Relaxed structures from a DFT study of WCl5 adsorbed on Ru(0001), with a quarter layer of O in hcp hollows (2×2)

They can include metastable forms and reference structures, such as a clean host or a free molecule. Learned potentials proposed many of the starting structures, and made any amorphous part.

A slab (Cl5O4Ru64W, net moment 0.6 μB), relaxed in r2SCAN+rVV10 with the first 32 atoms held:
74
Lattice="10.788 0 0 -5.394 9.3427 0 0 0 28" pbc="T T F"
Ru 0 1.557 5
Ru 2.697 1.557 5
Ru 5.394 1.557 5
Ru 8.091 1.557 5
Ru -1.349 3.893 5
Ru 1.349 3.893 5
Ru 4.045 3.893 5
Ru 6.743 3.893 5
Ru -2.697 6.229 5
Ru 0 6.229 5
Ru 2.697 6.229 5
Ru 5.394 6.229 5
Ru -4.045 8.564 5
Ru -1.349 8.564 5
Ru 1.349 8.564 5
Ru 4.045 8.564 5
Ru 1.349 0.779 7.126
Ru 4.045 0.779 7.126
Ru 6.743 0.779 7.126
Ru 9.44 0.779 7.126
Ru 0 3.114 7.126
Ru 2.697 3.114 7.126
Ru 5.394 3.114 7.126
Ru 8.091 3.114 7.126
Ru -1.349 5.45 7.126
Ru 1.349 5.45 7.126
Ru 4.045 5.45 7.126
Ru 6.743 5.45 7.126
Ru -2.697 7.786 7.126
Ru 0 7.786 7.126
Ru 2.697 7.786 7.126
Ru 5.394 7.786 7.126
Ru 0.006 1.554 9.212
Ru 5.398 1.553 9.23
Ru -2.691 6.228 9.23
Ru 2.703 6.225 9.211
Ru 2.696 1.539 9.283
Ru 8.095 1.528 9.271
Ru -1.321 3.904 9.271
Ru 1.331 3.9 9.259
Ru 4.069 3.892 9.256
Ru 6.718 3.907 9.268
Ru -0.001 6.202 9.257
Ru 5.407 6.209 9.256
Ru -4.03 8.575 9.283
Ru -1.373 8.579 9.268
Ru 1.371 8.579 9.257
Ru 4.03 8.576 9.259
Ru 3.963 0.718 11.348
Ru 2.693 3.137 11.323
Ru 8.115 3.101 11.265
Ru 1.256 5.403 11.325
Ru 4.085 5.427 11.337
Ru 0.009 7.78 11.26
Ru 5.373 7.778 11.323
Ru -2.686 7.887 11.348
Ru 2.691 7.889 11.325
Ru 1.429 0.732 11.359
Ru 6.836 0.717 11.353
Ru 9.363 0.739 11.35
Ru -0.004 3.201 11.35
Ru 5.422 3.162 11.37
Ru -1.249 5.4 11.353
Ru 6.715 5.402 11.37
O 5.396 1.463 12.47
O -0.002 1.558 12.479
O -2.615 6.275 12.47
O 2.688 6.234 12.559
Cl 6.031 4.304 13.462
Cl 2.752 3.409 13.762
Cl 5.167 7.59 13.762
W 3.875 5.548 14.03
Cl 2.156 6.54 15.228
Cl 4.759 5.037 16.095

A slab (Cl5O4Ru64W, net moment 0.9 μB), relaxed in r2SCAN+rVV10 with the first 32 atoms held:
74
Lattice="10.788 0 0 -5.394 9.3427 0 0 0 28" pbc="T T F"
Ru 0 1.557 5
Ru 2.697 1.557 5
Ru 5.394 1.557 5
Ru 8.091 1.557 5
Ru -1.349 3.893 5
Ru 1.349 3.893 5
Ru 4.045 3.893 5
Ru 6.743 3.893 5
Ru -2.697 6.229 5
Ru 0 6.229 5
Ru 2.697 6.229 5
Ru 5.394 6.229 5
Ru -4.045 8.564 5
Ru -1.349 8.564 5
Ru 1.349 8.564 5
Ru 4.045 8.564 5
Ru 1.349 0.779 7.126
Ru 4.045 0.779 7.126
Ru 6.743 0.779 7.126
Ru 9.44 0.779 7.126
Ru 0 3.114 7.126
Ru 2.697 3.114 7.126
Ru 5.394 3.114 7.126
Ru 8.091 3.114 7.126
Ru -1.349 5.45 7.126
Ru 1.349 5.45 7.126
Ru 4.045 5.45 7.126
Ru 6.743 5.45 7.126
Ru -2.697 7.786 7.126
Ru 0 7.786 7.126
Ru 2.697 7.786 7.126
Ru 5.394 7.786 7.126
Ru 5.398 1.543 9.216
Ru 0.005 1.558 9.247
Ru 1.345 3.908 9.25
Ru -2.687 6.226 9.216
Ru 2.697 6.226 9.213
Ru -4.019 8.562 9.242
Ru 4.02 8.564 9.248
Ru 2.712 1.543 9.256
Ru 8.085 1.547 9.27
Ru -1.34 3.898 9.265
Ru 4.059 3.899 9.286
Ru 6.739 3.898 9.286
Ru 0.003 6.198 9.264
Ru 5.393 6.2 9.281
Ru -1.371 8.582 9.267
Ru 1.372 8.579 9.274
Ru 1.38 0.741 11.306
Ru 9.424 0.731 11.301
Ru 0.019 3.143 11.321
Ru 2.677 3.094 11.272
Ru 8.111 3.1 11.326
Ru -1.262 5.423 11.339
Ru 1.28 5.428 11.337
Ru -0.004 7.787 11.27
Ru 2.666 7.845 11.347
Ru 5.395 7.823 11.266
Ru -2.675 7.86 11.341
Ru 3.965 0.725 11.356
Ru 6.817 0.712 11.357
Ru 5.383 3.2 11.359
Ru 4.121 5.394 11.372
Ru 6.656 5.407 11.364
O 5.387 1.544 12.471
O -2.694 6.228 12.466
O 2.695 6.214 12.496
Cl 5.395 9.287 13.233
O 0.098 3.068 13.371
Cl 7.971 3.093 13.759
W -0.597 3.53 14.891
Cl -1.313 5.64 15.27
Cl 1.379 3.91 15.97
Cl 9.592 1.87 16.301

A slab (Cl5O4Ru64W, net moment 0.9 μB), relaxed in r2SCAN+rVV10 with the first 32 atoms held:
74
Lattice="10.788 0 0 -5.394 9.3427 0 0 0 28" pbc="T T F"
Ru 0 1.557 5
Ru 2.697 1.557 5
Ru 5.394 1.557 5
Ru 8.091 1.557 5
Ru -1.349 3.893 5
Ru 1.349 3.893 5
Ru 4.045 3.893 5
Ru 6.743 3.893 5
Ru -2.697 6.229 5
Ru 0 6.229 5
Ru 2.697 6.229 5
Ru 5.394 6.229 5
Ru -4.045 8.564 5
Ru -1.349 8.564 5
Ru 1.349 8.564 5
Ru 4.045 8.564 5
Ru 1.349 0.779 7.126
Ru 4.045 0.779 7.126
Ru 6.743 0.779 7.126
Ru 9.44 0.779 7.126
Ru 0 3.114 7.126
Ru 2.697 3.114 7.126
Ru 5.394 3.114 7.126
Ru 8.091 3.114 7.126
Ru -1.349 5.45 7.126
Ru 1.349 5.45 7.126
Ru 4.045 5.45 7.126
Ru 6.743 5.45 7.126
Ru -2.697 7.786 7.126
Ru 0 7.786 7.126
Ru 2.697 7.786 7.126
Ru 5.394 7.786 7.126
Ru 5.397 1.543 9.216
Ru 0.005 1.557 9.247
Ru 1.345 3.908 9.25
Ru -2.687 6.226 9.216
Ru 2.697 6.226 9.213
Ru -4.019 8.562 9.242
Ru 4.02 8.564 9.248
Ru 2.712 1.542 9.256
Ru 8.085 1.547 9.27
Ru -1.341 3.898 9.265
Ru 4.059 3.899 9.286
Ru 6.739 3.898 9.286
Ru 0.003 6.198 9.265
Ru 5.393 6.2 9.281
Ru -1.371 8.582 9.267
Ru 1.372 8.579 9.274
Ru 1.38 0.741 11.306
Ru 9.424 0.731 11.301
Ru 0.019 3.143 11.32
Ru 2.677 3.093 11.272
Ru 8.111 3.1 11.326
Ru -1.262 5.423 11.339
Ru 1.28 5.428 11.337
Ru -0.004 7.786 11.27
Ru 2.666 7.845 11.347
Ru 5.395 7.823 11.266
Ru -2.675 7.86 11.341
Ru 3.965 0.725 11.356
Ru 6.817 0.712 11.357
Ru 5.383 3.2 11.359
Ru 4.121 5.394 11.372
Ru 6.656 5.407 11.364
O 5.387 1.544 12.471
O -2.694 6.228 12.466
O 2.695 6.213 12.496
Cl 5.394 9.286 13.233
O 0.097 3.061 13.37
Cl 7.972 3.095 13.759
W -0.595 3.533 14.888
Cl -1.308 5.645 15.266
Cl 1.386 3.912 15.961
Cl 9.595 1.877 16.302

A slab (Cl5O4Ru64W, net moment 0.3 μB), relaxed in rev-vdW-DF2 with the first 32 atoms held:
74
Lattice="10.8452 0 0 -5.4226 9.3922 0 0 0 28.1484" pbc="T T F"
Ru 0 1.565 5.027
Ru 2.711 1.565 5.027
Ru 5.423 1.565 5.027
Ru 8.134 1.565 5.027
Ru -1.356 3.914 5.027
Ru 1.356 3.914 5.027
Ru 4.066 3.914 5.027
Ru 6.779 3.914 5.027
Ru -2.711 6.262 5.027
Ru 0 6.262 5.027
Ru 2.711 6.262 5.027
Ru 5.423 6.262 5.027
Ru -4.066 8.609 5.027
Ru -1.356 8.609 5.027
Ru 1.356 8.609 5.027
Ru 4.066 8.609 5.027
Ru 1.356 0.783 7.164
Ru 4.066 0.783 7.164
Ru 6.779 0.783 7.164
Ru 9.49 0.783 7.164
Ru 0 3.131 7.164
Ru 2.711 3.131 7.164
Ru 5.423 3.131 7.164
Ru 8.134 3.131 7.164
Ru -1.356 5.479 7.164
Ru 1.356 5.479 7.164
Ru 4.066 5.479 7.164
Ru 6.779 5.479 7.164
Ru -2.711 7.827 7.164
Ru 0 7.827 7.164
Ru 2.711 7.827 7.164
Ru 5.423 7.827 7.164
Ru 2.716 1.541 9.319
Ru 8.138 1.536 9.317
Ru 0.005 1.564 9.28
Ru 5.427 1.564 9.28
Ru -1.33 3.914 9.3
Ru 1.333 3.927 9.314
Ru 4.093 3.924 9.317
Ru 6.757 3.919 9.299
Ru 0.006 6.243 9.305
Ru 5.425 6.243 9.307
Ru -2.707 6.261 9.26
Ru 2.717 6.26 9.261
Ru -4.05 8.621 9.304
Ru -1.369 8.626 9.303
Ru 1.375 8.611 9.332
Ru 4.052 8.612 9.33
Ru 8.134 3.144 11.32
Ru 2.711 3.166 11.325
Ru 6.876 0.74 11.412
Ru 9.4 0.744 11.409
Ru 1.414 0.784 11.426
Ru 4.014 0.791 11.427
Ru -0.01 3.23 11.411
Ru 5.43 3.23 11.409
Ru -1.268 5.418 11.381
Ru 1.282 5.434 11.41
Ru 4.147 5.431 11.412
Ru 6.699 5.422 11.379
Ru -0.017 7.812 11.391
Ru 5.44 7.813 11.392
Ru -2.71 7.859 11.402
Ru 2.712 7.911 11.418
O -0.076 1.608 12.545
O 5.51 1.608 12.542
O 2.716 6.248 12.546
O -2.702 6.243 12.642
Cl 2.718 0.697 13.525
Cl -0.308 7.755 13.834
Cl 5.731 7.763 13.836
W -2.711 7.621 14.091
Cl -2.732 5.654 15.318
Cl -2.701 8.665 16.165

A slab (Cl5O4Ru64W, net moment 0.7 μB), relaxed in vdW-DF2 with the first 32 atoms held:
74
Lattice="11.1785 0 0 -5.5893 9.6809 0 0 0 29.0136" pbc="T T F"
Ru 0 1.613 5.181
Ru 2.795 1.613 5.181
Ru 5.589 1.613 5.181
Ru 8.384 1.613 5.181
Ru -1.398 4.034 5.181
Ru 1.398 4.034 5.181
Ru 4.191 4.034 5.181
Ru 6.987 4.034 5.181
Ru -2.795 6.455 5.181
Ru 0 6.455 5.181
Ru 2.795 6.455 5.181
Ru 5.589 6.455 5.181
Ru -4.191 8.874 5.181
Ru -1.398 8.874 5.181
Ru 1.398 8.874 5.181
Ru 4.191 8.874 5.181
Ru 1.398 0.807 7.384
Ru 4.191 0.807 7.384
Ru 6.987 0.807 7.384
Ru 9.782 0.807 7.384
Ru 0 3.227 7.384
Ru 2.795 3.227 7.384
Ru 5.589 3.227 7.384
Ru 8.384 3.227 7.384
Ru -1.398 5.647 7.384
Ru 1.398 5.647 7.384
Ru 4.191 5.647 7.384
Ru 6.987 5.647 7.384
Ru -2.795 8.068 7.384
Ru 0 8.068 7.384
Ru 2.795 8.068 7.384
Ru 5.589 8.068 7.384
Ru -2.79 6.456 9.539
Ru 2.8 6.453 9.537
Ru 0.007 1.61 9.563
Ru 2.8 1.587 9.604
Ru 5.591 1.609 9.562
Ru 8.388 1.58 9.605
Ru -1.369 4.037 9.587
Ru 4.223 4.049 9.607
Ru 6.962 4.042 9.585
Ru 1.37 4.052 9.603
Ru 0.006 6.432 9.596
Ru 5.591 6.433 9.598
Ru -4.174 8.887 9.595
Ru -1.411 8.893 9.593
Ru 1.421 8.876 9.625
Ru 4.173 8.877 9.622
Ru 8.384 3.244 11.659
Ru 2.794 3.263 11.662
Ru -1.296 5.576 11.738
Ru 6.894 5.58 11.735
Ru -0.018 8.048 11.731
Ru 5.607 8.049 11.731
Ru -2.793 8.116 11.729
Ru 1.469 0.801 11.773
Ru 4.127 0.809 11.776
Ru 7.099 0.756 11.766
Ru 9.678 0.76 11.763
Ru -0.013 3.344 11.764
Ru 5.6 3.343 11.763
Ru 1.308 5.592 11.764
Ru 4.288 5.588 11.766
Ru 2.796 8.168 11.773
O -0.073 1.658 12.879
O 5.675 1.657 12.877
O 2.799 6.436 12.881
O -2.787 6.476 13.006
Cl 2.803 0.691 14.022
Cl -0.333 7.924 14.311
Cl 5.925 7.932 14.309
W -2.794 7.773 14.576
Cl -2.803 5.695 15.711
Cl -2.79 8.761 16.712
